Relaxed structures from a DFT study of randomly placed N vacancies in TaN (P-6m2); 5.9 per 100 lattice sites, or 12% of the N sites

They can include metastable forms, forms that only their symmetry keeps from distorting, and reference structures, such as a clean host or a free molecule. Many lattices were held, and may come from another functional. Learned potentials proposed many of the starting structures, and made any amorphous part.

A periodic cell (90 N and 102 Ta atoms), relaxed in PBEsol with the lattice free:
192
Lattice="8.753 -0.0021 -8.5991 5.8319 10.1012 5.7319 7.3144 -7.6012 8.6176" pbc="T T T"
Ta 8.761 -0.011 -5.732
Ta 10.209 2.527 -5.737
N 8.756 -1.692 -4.296
N 7.298 0.834 -4.297
N 10.214 0.839 -4.312
N 8.756 3.363 -4.301
N 11.673 3.373 -4.308
Ta 10.226 -2.558 -2.893
Ta 5.833 -0.01 -2.862
Ta 8.779 -0.016 -2.87
Ta 11.726 -0.007 -2.872
Ta 7.3 2.52 -2.865
Ta 10.219 2.517 -2.867
Ta 13.153 2.531 -2.881
Ta 8.754 5.047 -2.865
Ta 11.682 5.046 -2.866
Ta 13.133 7.57 -2.865
Ta 13.118 -2.502 -2.839
N 13.152 -4.254 -1.41
N 5.829 -1.693 -1.421
N 8.763 -1.693 -1.437
N 14.665 -1.72 -1.402
N 4.372 0.836 -1.431
N 7.301 0.831 -1.435
N 10.222 0.828 -1.436
N 14.598 3.336 -1.422
N 5.836 3.369 -1.44
N 8.758 3.359 -1.438
N 11.677 3.359 -1.437
N 10.217 5.887 -1.434
N 13.127 5.884 -1.421
N 11.668 8.412 -1.432
N 14.575 8.42 -1.437
Ta 11.684 -5.06 0.006
Ta 14.605 -5.081 0.013
Ta 13.178 -2.552 -0.017
Ta 16.08 -2.552 0.013
Ta 7.298 -2.52 0.01
Ta 10.204 -2.549 -0.004
Ta 2.922 -0.003 0.015
Ta 5.831 -0.007 0.007
Ta 8.763 -0.003 -0.001
Ta 11.665 -0.031 -0.022
Ta 14.602 -0.045 -0.006
Ta 4.387 2.534 -0.001
Ta 7.292 2.516 0.005
Ta 10.224 2.501 -0.002
Ta 13.122 2.512 -0.002
Ta 16.04 2.504 0.008
Ta 11.655 5.034 0.011
Ta 14.567 5.016 0.013
Ta 5.844 5.051 0
Ta 8.752 5.051 0.001
Ta 16.049 7.542 -0.011
Ta 10.209 7.571 0.004
Ta 13.136 7.562 0.004
Ta 11.671 10.095 -0.003
N 14.612 -6.765 1.45
N 10.214 -4.237 1.445
N 13.146 -4.238 1.446
N 16.069 -4.237 1.449
N 2.912 -1.665 1.449
N 5.844 -1.665 1.446
N 8.75 -1.704 1.437
N 11.688 -1.713 1.432
N 14.612 -1.713 1.444
N 17.53 -1.705 1.447
N 1.461 0.85 1.432
N 7.298 0.837 1.433
N 10.208 0.83 1.435
N 13.14 0.811 1.429
N 16.059 0.821 1.443
N 4.374 0.858 1.428
N 14.583 3.336 1.446
N 2.922 3.375 1.428
N 5.849 3.375 1.434
N 11.66 3.354 1.443
N 17.498 3.353 1.45
N 16.002 5.847 1.443
N 7.303 5.893 1.431
N 10.201 5.885 1.446
N 13.115 5.877 1.445
N 8.747 8.414 1.427
N 11.67 8.406 1.439
Ta 8.756 -5.085 2.887
Ta 11.688 -5.075 2.875
Ta 14.608 -5.08 2.881
Ta 7.273 -2.555 2.882
Ta 10.213 -2.553 2.867
Ta 13.143 -2.55 2.87
Ta 4.345 -2.523 2.937
Ta 16.068 -2.549 2.881
Ta 2.941 0.016 2.879
Ta 5.832 0.017 2.873
Ta 8.751 -0.022 2.873
Ta 11.678 -0.027 2.858
Ta 14.597 -0.023 2.871
Ta 17.521 -0.019 2.88
Ta 4.381 2.548 2.864
Ta 7.325 2.525 2.882
Ta 10.214 2.505 2.883
Ta 13.135 2.493 2.865
Ta 16.056 2.506 2.878
Ta 18.975 2.523 2.877
Ta 14.57 5.027 2.878
Ta 2.926 5.057 2.865
Ta 5.847 5.069 2.873
Ta 8.751 5.07 2.901
Ta 11.65 5.051 2.895
Ta 17.502 5.055 2.866
Ta 7.272 7.577 2.864
Ta 10.209 7.574 2.874
Ta 13.127 7.568 2.882
Ta 8.751 10.095 2.857
N 11.695 -6.76 4.315
N 7.335 -4.237 4.337
N 10.235 -4.236 4.311
N 13.153 -4.234 4.311
N 8.759 -1.709 4.309
N 11.683 -1.708 4.301
N 14.606 -1.704 4.311
N 17.523 -1.706 4.319
N 7.305 0.814 4.302
N 10.225 0.806 4.304
N 13.136 0.822 4.3
N 16.058 0.82 4.312
N 18.981 0.819 4.315
N 4.403 0.896 4.277
N 14.586 3.344 4.307
N 17.512 3.345 4.313
N 20.437 3.342 4.316
N 8.769 3.35 4.325
N 4.379 5.9 4.298
N 7.302 5.914 4.315
N 10.212 5.924 4.323
N 13.126 5.884 4.312
N 16.049 5.883 4.3
N 5.824 8.422 4.292
Ta 5.863 -5.065 5.74
Ta 8.777 -5.076 5.748
Ta 11.697 -5.077 5.747
Ta 10.235 -2.545 5.742
Ta 13.147 -2.546 5.741
Ta 5.83 -0.044 5.722
Ta 8.757 -0.036 5.74
Ta 11.686 -0.002 5.738
Ta 14.597 -0.02 5.742
Ta 17.523 -0.026 5.749
Ta 10.221 2.508 5.737
Ta 13.128 2.53 5.747
Ta 16.06 2.506 5.745
Ta 18.978 2.499 5.748
Ta 5.87 5.048 5.748
Ta 14.584 5.017 5.737
Ta 7.302 7.593 5.746
Ta 5.834 10.099 5.729
Ta 7.314 -2.566 5.752
Ta 7.317 2.486 5.751
Ta 8.776 5.019 5.754
Ta 11.675 5.05 5.806
Ta 10.216 7.558 5.798
N 8.782 -6.767 7.182
N 7.331 -4.239 7.188
N 10.241 -4.232 7.181
N 8.783 -1.709 7.178
N 11.695 -1.699 7.176
N 14.604 -1.702 7.178
N 7.31 0.806 7.178
N 10.223 0.829 7.177
N 13.142 0.829 7.181
N 16.064 0.819 7.178
N 8.764 3.344 7.183
N 14.615 3.35 7.183
N 17.52 3.341 7.178
N 10.19 5.87 7.196
Ta 8.778 -5.077 8.614
Ta 10.239 -2.542 8.61
Ta 8.772 -0.015 8.608
Ta 11.685 -0.004 8.609
Ta 14.603 -0.02 8.614
Ta 10.209 2.526 8.614
Ta 13.145 2.526 8.608
Ta 16.066 2.497 8.613
Ta 8.729 5.047 8.607
Ta 11.632 5.089 8.636
N 11.691 -1.695 10.044
N 10.223 0.827 10.047
N 13.147 0.824 10.044
N 14.608 3.341 10.045
N 11.684 3.354 10.058
Ta 11.679 -0.016 11.483
Ta 13.145 2.502 11.479

A periodic cell (90 N and 102 Ta atoms), relaxed in PBEsol with the lattice free:
192
Lattice="5.8323 -10.1168 2.8533 5.8354 -0.0182 -11.4845 10.2022 7.5972 5.7493" pbc="T T T"
N 7.29 0.821 -10.048
Ta 10.211 -7.603 -8.631
Ta 8.749 -5.083 -8.611
Ta 7.296 -2.56 -8.609
Ta 10.223 -2.521 -8.591
Ta 5.83 -0.024 -8.608
Ta 8.742 -0.022 -8.609
Ta 10.203 2.516 -8.613
N 8.751 -6.771 -7.195
N 11.665 -6.792 -7.197
N 7.257 -4.24 -7.184
N 13.126 -4.217 -7.202
N 5.817 -1.71 -7.181
N 8.724 -1.693 -7.173
N 11.669 -1.677 -7.19
N 7.285 0.833 -7.181
N 10.204 0.838 -7.179
N 13.121 0.838 -7.18
N 11.659 3.372 -7.172
Ta 10.205 -7.586 -5.759
Ta 13.12 -7.614 -5.762
Ta 11.677 -5.09 -5.79
Ta 14.575 -5.062 -5.762
Ta 8.738 -5.046 -5.76
Ta 13.092 -2.559 -5.757
Ta 14.582 -0.021 -5.764
Ta 7.276 -2.573 -5.749
Ta 10.195 -2.55 -5.734
Ta 16.05 -2.549 -5.75
Ta 5.845 -0.016 -5.741
Ta 8.745 -0.012 -5.736
Ta 11.671 -0.02 -5.749
Ta 10.209 2.511 -5.733
Ta 13.123 2.524 -5.738
Ta 16.038 2.518 -5.74
Ta 11.662 5.039 -5.716
Ta 14.585 5.04 -5.715
Ta 16.028 7.566 -5.73
N 10.208 -9.28 -4.322
N 11.666 -6.755 -4.334
N 14.583 -6.763 -4.329
N 8.749 -6.748 -4.316
N 7.27 -4.228 -4.307
N 13.133 -4.23 -4.337
N 16.052 -4.229 -4.325
N 5.845 -1.69 -4.297
N 11.67 -1.704 -4.322
N 17.498 -1.71 -4.308
N 4.381 0.844 -4.303
N 7.296 0.838 -4.311
N 10.213 0.824 -4.32
N 13.141 0.8 -4.338
N 16.043 0.818 -4.32
N 18.948 0.823 -4.316
N 8.743 3.376 -4.313
N 11.664 3.359 -4.305
N 14.581 3.353 -4.305
N 17.508 3.353 -4.311
N 13.119 5.891 -4.279
N 16.042 5.885 -4.293
Ta 8.754 -10.11 -2.882
Ta 7.293 -7.589 -2.89
Ta 10.212 -7.582 -2.889
Ta 13.119 -7.587 -2.892
Ta 5.817 -5.067 -2.876
Ta 11.67 -5.053 -2.903
Ta 14.588 -5.062 -2.902
Ta 8.738 -5.035 -2.883
Ta 7.311 -2.551 -2.87
Ta 16.055 -2.56 -2.862
Ta 4.383 -2.532 -2.868
Ta 10.242 -2.51 -2.878
Ta 13.124 -2.542 -2.887
Ta 18.956 -2.538 -2.863
Ta 2.919 0.003 -2.866
Ta 5.848 -0.005 -2.87
Ta 8.76 -0.003 -2.867
Ta 11.698 -0.03 -2.887
Ta 14.593 -0.024 -2.874
Ta 17.493 -0.025 -2.876
Ta 7.301 2.533 -2.871
Ta 10.21 2.494 -2.867
Ta 13.106 2.475 -2.865
Ta 16.04 2.51 -2.886
Ta 14.557 5.036 -2.855
Ta 11.685 5.044 -2.849
N 5.833 -6.762 -1.452
N 8.753 -6.75 -1.455
N 13.153 0.814 -1.471
N 11.671 -6.749 -1.45
N 4.379 -4.211 -1.44
N 7.285 -4.223 -1.445
N 10.216 -4.217 -1.442
N 16.03 -4.242 -1.434
N 2.918 -1.683 -1.434
N 5.834 -1.679 -1.431
N 8.753 -1.672 -1.429
N 11.672 -1.675 -1.434
N 14.591 -1.709 -1.438
N 17.502 -1.69 -1.429
N 20.413 -1.691 -1.441
N 4.377 0.843 -1.435
N 7.289 0.848 -1.427
N 16.048 0.84 -1.449
N 8.779 3.353 -1.422
N 13.116 5.919 -1.415
Ta 13.1 2.546 -0.061
Ta 7.291 -7.588 -0.017
Ta 10.212 -7.593 -0.017
Ta 5.833 -5.085 0.011
Ta 8.759 -5.058 -0.028
Ta 11.669 -5.058 -0.022
Ta 14.599 -5.078 -0.005
Ta 4.399 -2.524 0.007
Ta 7.28 -2.523 -0.002
Ta 10.2 -2.527 -0.01
Ta 13.115 -2.507 -0.013
Ta 16.027 -2.544 0.001
Ta 18.955 -2.535 0.001
Ta 2.912 -0.005 0.004
Ta 5.83 0.011 0.002
Ta 8.744 0.005 0.002
Ta 11.679 0.021 -0.02
Ta 14.581 -0.007 -0.032
Ta 17.498 0 -0.005
Ta 7.299 2.531 0.002
Ta 10.226 2.542 0.014
Ta 16.011 2.521 0.009
Ta 8.75 5.061 0.006
Ta 11.676 5.084 0.031
Ta 14.563 5.074 0.026
N 7.287 -9.276 1.424
N 5.823 -6.772 1.409
N 8.75 -6.742 1.417
N 11.669 -6.747 1.42
N 10.195 -4.215 1.423
N 13.126 -4.217 1.418
N 16.05 -4.219 1.438
N 2.917 -1.691 1.432
N 5.837 -1.653 1.434
N 8.737 -1.683 1.434
N 11.652 -1.685 1.431
N 14.58 -1.677 1.429
N 17.496 -1.68 1.427
N 4.368 0.85 1.435
N 10.202 0.841 1.44
N 16.024 0.838 1.43
N 7.285 0.856 1.438
N 5.825 3.378 1.434
N 8.741 3.384 1.447
N 14.575 3.389 1.447
N 11.662 3.409 1.457
N 10.202 5.915 1.451
N 13.126 5.924 1.456
Ta 5.798 -5.05 2.838
Ta 11.667 -5.052 2.848
Ta 8.734 -5.05 2.849
Ta 7.283 -7.586 2.852
Ta 10.202 -7.585 2.851
Ta 7.263 -2.506 2.874
Ta 10.187 -2.533 2.861
Ta 13.117 -2.524 2.857
Ta 16.034 -2.521 2.861
Ta 5.832 0.02 2.864
Ta 8.752 0.005 2.863
Ta 11.658 -0.008 2.855
Ta 14.568 0.001 2.859
Ta 7.285 2.55 2.876
Ta 10.214 2.532 2.87
Ta 13.121 2.565 2.853
Ta 8.743 5.066 2.872
Ta 11.661 5.074 2.883
N 8.743 -6.744 4.287
N 10.198 -4.219 4.287
N 13.117 -4.21 4.286
N 8.744 -1.681 4.301
N 11.661 -1.684 4.295
N 14.575 -1.68 4.298
N 17.492 -1.678 4.302
N 10.205 0.857 4.306
N 13.111 0.853 4.292
N 8.745 3.387 4.309
N 11.657 3.381 4.311
N 10.193 5.905 4.319
Ta 11.652 -5.055 5.718
Ta 13.117 -2.523 5.729
Ta 16.025 -2.527 5.737
Ta 11.656 -0.003 5.734
Ta 14.573 0.006 5.731
Ta 13.122 2.523 5.735
Ta 11.673 5.061 5.75
N 14.566 -1.685 7.172

A periodic cell (90 N and 102 Ta atoms), relaxed in PBEsol with the lattice free:
192
Lattice="-7.3013 7.5935 5.7503 -10.2091 -7.573 -2.8859 1.4729 -7.5714 11.4875" pbc="T T T"
N -8.741 -6.73 -1.457
Ta -10.185 -7.558 -0.028
Ta -8.724 -5.058 0
Ta -5.829 -5.053 -0.004
Ta -11.669 -5.041 -0.012
Ta -7.296 -2.528 -0.002
Ta -4.377 -2.52 -0.006
N -10.197 -9.212 1.424
N -8.741 -6.727 1.435
N -13.15 -4.203 1.433
N -10.214 -4.208 1.431
N -4.38 -4.203 1.431
N -14.602 -1.678 1.425
N -11.683 -1.672 1.423
N -8.747 -1.672 1.426
N -5.825 -1.68 1.431
N -2.916 -1.68 1.429
N -4.371 0.835 1.427
N -1.454 0.841 1.429
N -7.284 -4.192 1.451
Ta -8.765 -10.074 2.865
Ta -10.195 -7.551 2.868
Ta -7.281 -7.555 2.868
Ta -2.926 -5.06 2.865
Ta -11.674 -5.015 2.865
Ta -8.749 -5.024 2.868
Ta -5.841 -5.016 2.878
Ta -13.148 -2.516 2.859
Ta -10.22 -2.512 2.851
Ta -7.276 -2.484 2.873
Ta -4.351 -2.529 2.87
Ta -1.43 -2.506 2.878
Ta -14.59 0.014 2.859
Ta -11.673 0.019 2.86
Ta -8.767 0.019 2.876
Ta -5.821 0.001 2.871
Ta -2.904 -0.001 2.862
Ta -7.314 2.535 2.878
Ta -4.375 2.498 2.868
N -8.744 -11.771 4.29
N -10.197 -9.232 4.306
N -7.29 -9.241 4.303
N -11.663 -6.706 4.305
N -8.744 -6.709 4.309
N -5.825 -6.712 4.31
N -13.127 -4.184 4.302
N -10.206 -4.176 4.308
N -7.287 -4.173 4.31
N -4.353 -4.2 4.319
N -14.589 -1.66 4.291
N -11.675 -1.678 4.288
N -5.799 -1.684 4.31
N -2.892 -1.674 4.307
N -4.341 0.833 4.309
N -13.124 0.86 4.281
N -10.209 0.862 4.29
N -8.755 3.367 4.322
Ta -8.745 -10.088 5.73
Ta -5.839 -10.096 5.736
Ta -13.119 -7.563 5.738
Ta -10.207 -7.555 5.74
Ta -7.283 -7.561 5.735
Ta -4.365 -7.577 5.734
Ta -2.901 -5.051 5.75
Ta -14.59 -5.035 5.731
Ta -11.669 -5.031 5.736
Ta -8.744 -5.016 5.747
Ta -5.831 -5.038 5.743
Ta -16.072 -2.497 5.733
Ta -13.143 -2.5 5.736
Ta -10.217 -2.504 5.737
Ta -4.344 -2.523 5.741
Ta -1.425 -2.497 5.746
Ta -14.58 0.019 5.724
Ta -11.656 0.015 5.713
Ta -8.763 0.029 5.734
Ta -5.822 0.005 5.738
Ta -8.763 5.058 5.745
Ta -7.265 -2.491 5.753
Ta -2.904 0.008 5.751
Ta -10.206 2.533 5.756
Ta -4.381 2.509 5.753
Ta -7.307 2.554 5.757
Ta -5.849 5.068 5.761
N -10.2 -9.253 7.168
N -7.289 -9.254 7.169
N -4.378 -9.261 7.165
N -11.664 -6.72 7.177
N -8.747 -6.724 7.173
N -5.827 -6.729 7.179
N -2.909 -6.745 7.177
N -13.143 -4.193 7.175
N -10.214 -4.192 7.173
N -7.286 -4.189 7.178
N -4.367 -4.2 7.184
N -1.456 -4.202 7.187
N -14.598 -1.652 7.171
N -11.675 -1.663 7.172
N -8.75 -1.669 7.179
N -5.814 -1.67 7.182
N -2.91 -1.673 7.19
N -7.288 0.838 7.175
N -4.364 0.846 7.188
N -10.236 0.85 7.186
N -8.767 3.396 7.195
N -5.826 3.387 7.19
N -7.3 5.923 7.177
Ta -8.74 -15.123 8.597
Ta -10.215 -12.617 8.62
Ta -7.282 -12.617 8.613
Ta -11.648 -10.099 8.603
Ta -8.742 -10.107 8.615
Ta -5.833 -10.105 8.608
Ta -13.124 -7.566 8.606
Ta -10.205 -7.568 8.609
Ta -7.283 -7.561 8.611
Ta -4.362 -7.584 8.611
Ta -1.444 -7.593 8.623
Ta 0.004 -5.051 8.599
Ta -14.592 -5.034 8.614
Ta -11.67 -5.03 8.609
Ta -8.749 -5.041 8.61
Ta -5.831 -5.04 8.608
Ta -2.912 -5.044 8.612
Ta -13.141 -2.497 8.603
Ta -10.203 -2.511 8.609
Ta -7.287 -2.492 8.621
Ta -4.377 -2.515 8.622
Ta -1.448 -2.522 8.621
Ta -11.674 0.021 8.617
Ta -8.752 0.016 8.612
Ta -5.831 0.023 8.618
Ta -7.296 2.529 8.613
N -5.812 -11.775 10.041
N -13.118 -9.251 10.039
N -10.205 -9.254 10.047
N -7.284 -9.253 10.049
N -14.578 -6.723 10.04
N -11.663 -6.721 10.04
N -8.744 -6.72 10.049
N -5.827 -6.719 10.045
N -2.909 -6.729 10.049
N 0.014 -6.722 10.039
N -13.121 -4.189 10.044
N -10.206 -4.2 10.037
N -1.453 -4.208 10.048
N -11.682 -1.663 10.042
N -8.76 -1.666 10.046
N -10.208 0.867 10.049
N -7.297 0.872 10.049
N -4.371 -9.251 10.055
N -4.378 -4.201 10.051
N -5.824 -1.656 10.051
N -2.911 -1.673 10.057
N -4.374 0.857 10.059
Ta -11.668 -10.103 11.476
Ta -8.733 -10.096 11.486
Ta -13.123 -7.566 11.476
Ta -10.205 -7.569 11.471
Ta -7.283 -7.559 11.485
Ta -4.372 -7.569 11.483
Ta -1.439 -7.578 11.48
Ta -14.583 -5.036 11.473
Ta -11.669 -5.031 11.479
Ta -8.762 -5.031 11.492
Ta -5.829 -5.044 11.506
Ta -2.918 -5.039 11.483
Ta -10.23 -2.518 11.483
Ta -7.295 -2.511 11.493
Ta -4.379 -2.517 11.494
Ta -8.755 0.016 11.482
Ta -5.838 0.013 11.488
Ta -7.293 2.537 11.487
N -14.583 -6.713 12.908
N -11.67 -6.72 12.905
N -8.754 -6.722 12.906
N -5.814 -6.729 12.921
N -13.134 -4.191 12.91
N -10.222 -4.197 12.915
N -7.289 -4.187 12.925
N -4.356 -4.205 12.922
N -1.464 -4.2 12.916
N -5.817 -1.667 12.932
N -7.308 0.835 12.932
Ta -11.674 -5.031 14.347
Ta -8.728 -5.03 14.346
Ta -10.204 -2.521 14.358
Ta -7.263 -2.524 14.37
Ta -4.37 -2.516 14.36
Ta -5.838 0.013 14.368
N -8.74 -1.673 15.81
N -5.816 -1.662 15.81
